Relaxed structures from a DFT study of the etch step HBr(g) → Br (on 3 Au) + H (on 1 Au) (HBr breaking its H-Br bond) on bare Au(111)

They can include metastable forms and reference structures, such as a clean host or a free molecule. Learned potentials proposed many of the starting structures, and made any amorphous part.

A slab (Au64BrH), relaxed in r2SCAN+rVV10 with the first 32 atoms held:
66
Lattice="11.5975 0 0 -5.7987 10.0437 0 0 0 22.5" pbc="T T F"
Au 0 1.674 6
Au 2.899 1.674 6
Au 5.799 1.674 6
Au 8.698 1.674 6
Au -1.45 4.185 6
Au 1.45 4.185 6
Au 4.349 4.185 6
Au 7.248 4.185 6
Au -2.899 6.696 6
Au 0 6.696 6
Au 2.899 6.696 6
Au 5.799 6.696 6
Au -4.349 9.207 6
Au -1.45 9.207 6
Au 1.45 9.207 6
Au 4.349 9.207 6
Au 1.45 0.837 8.367
Au 4.349 0.837 8.367
Au 7.248 0.837 8.367
Au 10.148 0.837 8.367
Au 0 3.348 8.367
Au 2.899 3.348 8.367
Au 5.799 3.348 8.367
Au 8.698 3.348 8.367
Au -1.45 5.859 8.367
Au 1.45 5.859 8.367
Au 4.349 5.859 8.367
Au 7.248 5.859 8.367
Au -2.899 8.37 8.367
Au 0 8.37 8.367
Au 2.899 8.37 8.367
Au 5.799 8.37 8.367
Au -0.004 0.005 10.717
Au 2.889 0.006 10.714
Au 5.786 0.002 10.726
Au 8.692 0.006 10.718
Au -1.454 2.517 10.714
Au 1.442 2.515 10.719
Au 4.337 2.516 10.714
Au 7.241 2.516 10.715
Au -0.008 5.024 10.713
Au 2.892 5.026 10.715
Au 5.791 5.027 10.718
Au 8.69 5.029 10.718
Au -1.46 7.541 10.717
Au 1.441 7.538 10.72
Au 4.343 7.537 10.716
Au 7.241 7.539 10.719
Au -0.008 1.683 13.112
Au 2.888 1.681 13.115
Au 5.786 1.695 13.093
Au 8.693 1.688 13.101
Au -1.46 4.191 13.11
Au 1.439 4.191 13.109
Au 4.337 4.194 13.113
Au 7.239 4.195 13.109
Au -2.913 6.7 13.116
Au -0.015 6.696 13.092
Au 2.895 6.695 13.107
Au 5.791 6.701 13.112
Au -4.364 9.214 13.119
Au -1.485 9.211 13.12
Au 1.468 9.213 13.094
Au 4.352 9.213 13.109
H -0.739 9.227 15.147
Br 0.294 9.284 16.192
